Relaxed structures: Cmce Ga(001) on F-43m SiGe(110)

5 cells of Ga(001) on 4 of SiGe(110), with [3-10] along [1-10]; the film is strained by +2.3% and +0.1% in the plane and −0.6% along its normal. The learned potential PET-MAD placed the film on the substrate, for up to three pairs of terminations. DFT then relaxed up to 6 Å on each side of the interface, with the rest of the substrate held and the rest of the film rigid, and the same atoms of each slab alone.

The interface (Ga60Ge48H8Si48), relaxed in r2SCAN+rVV10:
164
Lattice="-7.8213 0 0 -3.9106 -11.061 0 0 0 50.4" pbc="T T F"
H -7.808 -10.541 7.122
H -3.897 -10.541 7.122
H -9.77 -7.421 7.093
H -5.859 -7.421 7.093
H -7.808 -5.011 7.122
H -3.897 -5.011 7.122
H -5.859 -1.89 7.093
H -1.949 -1.89 7.093
Si -7.814 -9.662 8.33
Si -3.903 -9.662 8.33
Ge -9.769 -8.313 8.345
Ge -5.858 -8.313 8.345
Si -7.814 -4.132 8.33
Si -3.903 -4.132 8.33
Ge -5.858 -2.783 8.345
Ge -1.948 -2.783 8.345
Ge -11.725 -11.059 10.265
Ge -7.814 -11.059 10.265
Si -9.771 -6.908 10.264
Si -5.86 -6.908 10.264
Ge -7.814 -5.528 10.265
Ge -3.903 -5.528 10.265
Si -5.86 -1.377 10.264
Si -1.95 -1.377 10.264
Si -7.819 -9.677 12.218
Si -3.908 -9.677 12.218
Ge -9.773 -8.294 12.22
Ge -5.862 -8.294 12.22
Si -7.819 -4.147 12.218
Si -3.908 -4.147 12.218
Ge -5.862 -2.764 12.22
Ge -1.952 -2.764 12.22
Si -9.777 -6.913 14.173
Si -5.866 -6.913 14.173
Ge -7.821 -5.53 14.173
Ge -3.911 -5.53 14.173
Si -5.866 -1.383 14.173
Si -1.955 -1.383 14.173
Ge -3.911 0 14.173
Ge 0 0 14.173
Si -7.821 -9.678 16.129
Si -3.911 -9.678 16.129
Ge -9.777 -8.296 16.129
Ge -5.866 -8.296 16.129
Si -7.821 -4.148 16.129
Si -3.911 -4.148 16.129
Ge -5.866 -2.765 16.129
Ge -1.955 -2.765 16.129
Si -9.777 -6.913 18.084
Si -5.866 -6.913 18.084
Ge -7.821 -5.53 18.084
Ge -3.911 -5.53 18.084
Si -5.866 -1.383 18.084
Si -1.955 -1.383 18.084
Ge -3.911 0 18.084
Ge 0 0 18.084
Si -7.821 -9.678 20.039
Si -3.911 -9.678 20.039
Ge -9.777 -8.296 20.039
Ge -5.866 -8.296 20.039
Si -7.821 -4.148 20.039
Si -3.911 -4.148 20.039
Ge -5.866 -2.765 20.039
Ge -1.955 -2.765 20.039
Si -9.777 -6.913 21.995
Si -5.866 -6.913 21.995
Ge -7.821 -5.53 21.995
Ge -3.911 -5.53 21.995
Si -5.866 -1.383 21.995
Si -1.955 -1.383 21.995
Ge -3.911 0 21.995
Ge 0 0 21.995
Si -7.821 -9.678 23.95
Si -3.911 -9.678 23.95
Ge -9.777 -8.296 23.95
Ge -5.866 -8.296 23.95
Si -7.821 -4.148 23.95
Si -3.911 -4.148 23.95
Ge -5.866 -2.765 23.95
Ge -1.955 -2.765 23.95
Ge -7.807 -11.016 25.928
Ge -3.911 -11.027 25.937
Si -9.791 -6.944 25.914
Ge -7.817 -5.557 25.903
Ge -3.94 -5.579 25.862
Si -5.861 -1.341 25.925
Si -1.948 -1.336 25.854
Si -5.875 -6.967 25.955
Si -3.947 -4.122 27.725
Ge -1.991 -2.792 27.708
Si -7.811 -4.102 27.8
Si -7.792 -9.671 27.933
Ge -9.796 -8.36 27.865
Ge -5.867 -2.714 27.889
Si -3.949 -9.737 27.986
Ge -5.828 -8.245 28.031
Si -9.757 -6.789 29.635
Ge -7.753 -5.476 29.729
Si -2.122 -1.592 29.74
Ge -3.79 -5.276 29.773
Ge -0.157 -0.222 29.883
Ge -3.945 -0.019 29.884
Si -5.723 -6.721 29.974
Si -5.885 -1.458 29.985
Ga -2.607 -3.519 31.216
Ga -7.644 -9.548 31.819
Ga -9.764 -7.763 31.792
Ga -8.011 -4.331 31.909
Ga -5.962 -2.828 32.075
Ga -6.001 -7.708 32.194
Ga -4.111 -10.955 32.306
Ga -2.354 -5.533 32.941
Ga -9.854 -9.919 33.047
Ga -2.669 -1.792 33.216
Ga -4.039 -8.38 33.71
Ga -4.328 -4.041 33.68
Ga -7.934 -2.064 33.711
Ga -7.848 -6.353 33.758
Ga -7.842 -10.847 34.137
Ga -5.414 -6.16 34.557
Ga -5.507 -1.712 34.636
Ga -5.289 -10.43 34.76
Ga -1.496 -3.932 34.782
Ga -9.295 -8.143 34.875
Ga -3.489 -2.783 36.147
Ga -3.509 -7.186 36.185
Ga -7.295 -5.028 36.162
Ga -7.363 -0.584 36.2
Ga -7.347 -9.418 36.255
Ga -10.053 -9.578 36.957
Ga -6.142 -7.366 36.957
Ga -2.231 -5.154 36.957
Ga -6.142 -2.942 36.957
Ga -2.231 -0.729 36.957
Ga -8.098 -10.683 38.45
Ga -4.188 -8.471 38.45
Ga -8.098 -6.258 38.45
Ga -4.188 -4.046 38.45
Ga -8.098 -1.834 38.45
Ga -5.393 -10.53 39.135
Ga -9.303 -8.318 39.135
Ga -5.393 -6.106 39.135
Ga -1.482 -3.893 39.135
Ga -5.393 -1.681 39.135
Ga -7.36 -9.591 40.786
Ga -3.449 -7.378 40.786
Ga -7.36 -5.166 40.786
Ga -3.449 -2.954 40.786
Ga -7.36 -0.742 40.786
Ga -9.98 -9.721 41.297
Ga -6.069 -7.508 41.297
Ga -2.158 -5.296 41.297
Ga -6.069 -3.084 41.297
Ga -2.158 -0.872 41.297
Ga -8.376 -10.154 43.315
Ga -5.882 -10.058 43.276
Ga -4.466 -7.941 43.315
Ga -9.793 -7.845 43.276
Ga -8.376 -5.729 43.315
Ga -5.882 -5.633 43.276
Ga -4.466 -3.517 43.315
Ga -1.972 -3.421 43.276
Ga -0.555 -1.305 43.315
Ga -5.882 -1.209 43.276

The strained slab of Cmce Ga(001) alone (Ga60), relaxed in r2SCAN+rVV10:
60
Lattice="-7.8213 0 0 -3.9106 -11.061 0 0 0 25.6" pbc="T T F"
Ga -10.295 -9.081 7.258
Ga -7.792 -8.99 7.268
Ga -6.384 -6.869 7.258
Ga -3.881 -6.778 7.267
Ga -2.474 -4.657 7.258
Ga -7.793 -4.566 7.267
Ga -6.385 -2.445 7.258
Ga -3.882 -2.353 7.267
Ga -2.474 -0.233 7.258
Ga -7.792 -0.141 7.267
Ga -8.076 -10.922 9.213
Ga -4.165 -8.71 9.213
Ga -8.076 -6.498 9.213
Ga -4.165 -4.286 9.213
Ga -8.077 -2.073 9.213
Ga -5.434 -10.794 9.753
Ga -9.345 -8.582 9.752
Ga -5.434 -6.37 9.752
Ga -1.523 -4.158 9.752
Ga -5.434 -1.946 9.752
Ga -7.347 -9.476 11.341
Ga -3.436 -7.263 11.341
Ga -7.347 -5.051 11.34
Ga -3.436 -2.839 11.341
Ga -7.346 -0.627 11.34
Ga -10.045 -9.648 12.053
Ga -6.134 -7.436 12.053
Ga -2.223 -5.224 12.053
Ga -6.134 -3.011 12.053
Ga -2.223 -0.799 12.053
Ga -8.091 -10.753 13.547
Ga -4.18 -8.541 13.547
Ga -8.091 -6.328 13.547
Ga -4.18 -4.116 13.547
Ga -8.091 -1.904 13.547
Ga -5.385 -10.6 14.231
Ga -9.295 -8.388 14.231
Ga -5.385 -6.176 14.231
Ga -1.474 -3.963 14.231
Ga -5.385 -1.751 14.231
Ga -7.352 -9.661 15.883
Ga -3.441 -7.448 15.883
Ga -7.352 -5.236 15.883
Ga -3.441 -3.024 15.883
Ga -7.352 -0.812 15.883
Ga -9.972 -9.791 16.394
Ga -6.061 -7.578 16.394
Ga -2.15 -5.366 16.394
Ga -6.061 -3.154 16.394
Ga -2.15 -0.942 16.394
Ga -8.368 -10.224 18.411
Ga -5.874 -10.128 18.372
Ga -4.458 -8.011 18.411
Ga -9.785 -7.915 18.372
Ga -8.368 -5.799 18.411
Ga -5.874 -5.703 18.372
Ga -4.458 -3.587 18.411
Ga -1.964 -3.491 18.372
Ga -0.547 -1.375 18.411
Ga -5.874 -1.279 18.372
